Relaxed surfaces of TlAlO3 (P63/mmc)

Miller indices refer to the conventional cell with roughly a = 3.3 Å, c = 12.1 Å. A slab's termination, or an adsorbate's site, needn't be the most stable one. Unless it was free, the lattice is the bulk crystal's, which may come from another functional.

A (10-10) slab (8 Al, 24 O and 8 Tl atoms), relaxed in r2SCAN:
40
Lattice="3.3201 0 0 0 12.1799 0 0 0 24.9427" pbc="T T F"
O 0 7.464 7.064
O 0 10.806 7.064
Al 0 9.135 7.654
Tl 1.66 6.281 8.011
Tl 1.66 11.989 8.011
O 1.66 9.135 8.454
O 1.66 3.045 8.587
O 0 0.998 8.839
O 0 5.092 8.839
Al 0 3.045 9.094
O 1.66 7.269 10.154
O 1.66 11.001 10.154
Al 1.66 9.135 10.333
Tl 0 0.043 10.988
O 0 3.045 10.978
Tl 0 6.047 10.988
O 0 9.135 11.19
O 1.66 1.166 11.925
Al 1.66 3.045 11.852
O 1.66 4.923 11.925
O 0 7.256 13.018
O 0 11.013 13.018
Al 0 9.135 13.091
O 1.66 3.045 13.753
Tl 1.66 6.133 13.954
O 1.66 9.135 13.965
Tl 1.66 12.137 13.954
Al 0 3.045 14.609
O 0 1.179 14.789
O 0 4.911 14.789
Al 1.66 9.135 15.849
O 1.66 7.088 16.104
O 1.66 11.182 16.104
O 0 9.135 16.356
O 0 3.045 16.488
Tl 0 0.191 16.932
Tl 0 5.899 16.932
Al 1.66 3.045 17.289
O 1.66 1.374 17.879
O 1.66 4.716 17.879

A (10-11) slab (16 Al, 48 O and 16 Tl atoms), relaxed in r2SCAN:
80
Lattice="6.6402 0 0 1.66 12.5147 0 0 0 25.5935" pbc="T T F"
Tl 6.643 0.726 7.437
O 1.687 7.544 7.859
O 4.946 7.529 7.884
O 1.886 0.961 8.126
O 4.759 0.966 8.12
O 6.644 2.874 8.323
O 3.322 3.137 8.346
Tl 3.317 6.132 8.558
Tl 6.645 6.278 8.571
O 1.658 10.799 8.571
O 4.977 10.734 8.687
Al 1.669 9.048 8.821
Al 1.701 2.85 8.863
Al 4.945 2.86 8.862
Al 4.963 9.007 8.867
O 1.602 4.858 9.106
O 5.044 4.854 9.099
O 3.297 8.819 9.626
O 6.655 8.799 9.604
Tl 6.584 11.841 9.743
Tl 3.373 11.839 9.753
O 1.667 2.333 10.645
O 4.976 2.339 10.646
O 6.638 0.233 10.904
O 3.331 6.643 10.874
O 6.63 6.658 10.905
O 3.323 0.231 11.024
Al 6.642 2.075 11.442
Tl 4.984 5.245 11.388
Tl 1.657 5.264 11.392
Al 3.313 8.432 11.449
Al 3.32 2.076 11.464
Al 6.645 8.437 11.452
O 6.638 10.292 11.644
O 3.323 10.295 11.653
O 3.317 3.911 11.985
O 6.645 3.904 11.983
O 1.663 8.26 12.306
O 4.976 8.288 12.331
Tl 1.659 11.217 12.771
Tl 4.981 11.17 12.822
O 3.318 1.613 13.287
O 6.645 1.585 13.262
O 1.663 5.961 13.609
O 4.975 5.968 13.61
O 3.318 12.092 13.94
O 6.643 12.095 13.95
Al 1.667 1.44 14.144
Al 4.976 1.436 14.141
Al 1.66 7.796 14.129
Tl 3.323 4.609 14.202
Tl 6.636 4.628 14.206
Al 4.978 7.797 14.151
O 1.657 9.641 14.569
O 1.649 3.229 14.719
O 4.991 3.214 14.688
O 4.983 9.639 14.689
O 3.313 7.539 14.949
O 6.644 7.533 14.948
Tl 3.267 10.548 15.841
Tl 6.696 10.546 15.851
O 1.683 1.054 15.967
O 4.966 1.073 15.989
O 3.378 5.014 16.488
O 6.576 5.018 16.494
Al 6.657 0.866 16.727
Al 3.279 7.022 16.73
Al 6.676 7.012 16.731
Al 3.312 0.824 16.773
O 1.663 11.653 16.907
Tl 4.975 3.594 17.022
Tl 1.663 3.741 17.036
O 4.982 11.588 17.023
O 1.659 6.735 17.247
O 4.976 6.998 17.27
O 3.094 8.911 17.468
O 6.862 8.906 17.473
O 3.293 2.328 17.734
O 6.674 2.343 17.71
Tl 4.977 9.147 18.156

A (21-30) slab (20 Al, 60 O and 20 Tl atoms), relaxed in r2SCAN:
100
Lattice="8.7841 0 0 0 12.1799 0 0 0 24.9053" pbc="T T F"
O 0.919 7.384 6.988
O 0.919 10.886 6.988
Tl 2.575 6.108 7.464
Al 1.079 9.135 7.548
Tl 2.575 12.161 7.464
O 4.273 1.249 7.658
O 4.273 4.841 7.658
O 2.314 3.045 7.893
O 2.756 9.135 7.872
Al 3.996 3.045 8.123
O 6.463 7.44 8.114
O 6.463 10.83 8.114
Tl 8.19 6.302 8.498
Tl 8.19 11.968 8.498
Al 6.608 9.135 8.643
O 8.479 9.135 8.792
O 1.092 0.995 8.863
O 8.118 3.045 8.89
O 1.092 5.094 8.863
Al 1.042 3.045 9.051
O 3.319 7.196 9.392
O 3.319 11.074 9.392
Al 3.387 9.135 9.493
Tl 5.08 0.029 9.567
Tl 5.08 6.061 9.567
O 4.923 3.045 9.701
O 5.234 9.135 9.858
O 6.832 1.09 9.968
Al 6.814 3.045 10.029
O 6.832 5 9.968
O 0.109 7.284 10.521
O 0.109 10.986 10.521
Al 0.233 9.135 10.614
Tl 1.901 0.03 10.806
O 1.751 3.045 10.798
Tl 1.901 6.06 10.806
O 2.103 9.135 10.896
O 3.708 1.192 11.123
O 3.708 4.898 11.123
Al 3.638 3.045 11.159
O 5.709 7.267 11.576
O 5.709 11.003 11.576
Al 5.787 9.135 11.666
O 7.381 3.045 11.828
Tl 7.516 6.102 11.911
Tl 7.516 12.168 11.911
O 7.66 9.135 11.962
O 0.545 1.17 12.234
Al 0.467 3.045 12.194
O 0.545 4.92 12.234
O 2.592 7.26 12.671
Al 2.671 9.135 12.711
O 2.592 11.01 12.671
O 4.261 3.045 12.943
Tl 4.406 0.012 12.994
Tl 4.406 6.078 12.994
O 4.541 9.135 13.077
Al 6.135 3.045 13.239
O 6.212 1.177 13.33
O 6.212 4.913 13.33
Al 8.283 9.135 13.746
O 8.213 7.282 13.782
O 8.213 10.988 13.782
O 1.034 3.045 14.009
Tl 1.236 6.12 14.099
O 1.386 9.135 14.107
Tl 1.236 12.15 14.099
Al 2.904 3.045 14.291
O 3.028 1.194 14.384
O 3.028 4.896 14.384
O 5.089 7.18 14.937
Al 5.107 9.135 14.876
O 5.089 11.09 14.937
O 6.687 3.045 15.047
O 6.998 9.135 15.204
Tl 6.841 6.119 15.338
Tl 6.841 12.151 15.338
Al 8.535 3.045 15.412
O 8.603 1.106 15.513
O 8.603 4.984 15.513
Al 2.095 9.135 15.855
O 2.045 7.085 16.043
O 3.804 9.135 16.015
O 2.045 11.184 16.043
O 3.443 3.045 16.113
Al 5.313 3.045 16.263
Tl 3.732 0.212 16.407
Tl 3.732 5.878 16.407
O 5.458 1.35 16.791
O 5.458 4.74 16.791
Al 7.925 9.135 16.782
O 0.381 3.045 17.034
O 0.823 9.135 17.012
O 7.648 7.339 17.247
O 7.648 10.931 17.247
Tl 0.563 0.019 17.441
Al 2.058 3.045 17.357
Tl 0.563 6.071 17.441
O 2.218 1.294 17.917
O 2.218 4.796 17.917

A (20-21) slab (16 Al, 48 O and 16 Tl atoms), relaxed in r2SCAN with the first 29 atoms held:
80
Lattice="3.3201 0 0 1.66 24.5289 0 0 0 26.0228" pbc="T T F"
O 1.66 0.378 11.245
O 3.32 8.398 11.227
Al 1.66 2.238 11.465
O 1.66 18.747 11.483
Tl 3.32 11.422 11.584
O 1.66 4.097 11.684
Al 1.66 20.606 11.703
O 3.32 14.446 11.941
O 1.66 22.465 11.922
Tl 3.32 17.47 12.298
O 1.66 12.474 12.673
O 3.32 20.494 12.654
O 3.32 6.314 12.911
Al 1.66 14.333 12.892
Tl 3.32 23.518 13.011
Al 3.32 8.173 13.13
O 1.66 16.193 13.112
O 3.32 10.032 13.35
O 1.66 2.013 13.368
Tl 1.66 5.037 13.725
O 3.32 0.041 14.101
O 1.66 8.061 14.082
Al 3.32 1.901 14.32
O 3.32 18.41 14.339
Tl 1.66 11.085 14.439
O 3.32 3.76 14.54
Al 3.32 20.269 14.558
O 1.66 14.109 14.796
O 3.32 22.128 14.778
Tl 3.32 24.363 6.928
O 3.32 7.202 7.057
O 3.32 10.557 7.475
Al 3.32 8.812 7.808
Tl 1.66 5.915 7.88
O 1.66 2.644 8.179
O 3.32 0.649 8.356
O 3.32 19.261 8.44
O 3.32 4.628 8.577
O 1.66 8.713 8.594
Tl 1.66 11.609 8.582
Al 3.32 2.513 8.739
O 3.32 22.644 8.791
Al 3.32 20.913 9.123
Tl 1.66 17.995 9.306
O 1.66 14.716 9.547
O 3.32 12.671 9.579
O 1.66 20.8 9.909
O 3.32 16.713 10.035
O 1.66 6.631 10.09
Al 3.32 14.682 10.088
Tl 1.66 23.824 10.063
Al 1.66 8.476 10.427
O 1.66 10.361 10.547
O 3.32 2.395 10.589
Tl 3.32 5.303 10.805
Tl 1.66 17.214 15.211
O 1.66 20.055 15.392
O 3.32 12.149 15.477
Al 3.32 14.029 15.596
Al 1.66 7.795 15.928
O 3.32 15.886 15.939
O 1.66 5.804 15.984
O 3.32 1.773 16.11
Tl 1.66 23.184 16.126
O 1.66 9.836 16.442
O 3.32 7.803 16.475
Tl 3.32 4.491 16.722
Al 1.66 1.603 16.869
O 3.32 24.404 17.048
Al 1.66 19.96 17.232
Tl 3.32 10.885 17.441
O 3.32 13.802 17.43
O 1.66 17.894 17.467
O 1.66 3.26 17.582
O 1.66 21.677 17.68
O 3.32 19.808 17.757
Al 1.66 13.688 18.212
Tl 3.32 16.578 18.151
O 1.66 11.948 18.542
O 1.66 15.304 18.96
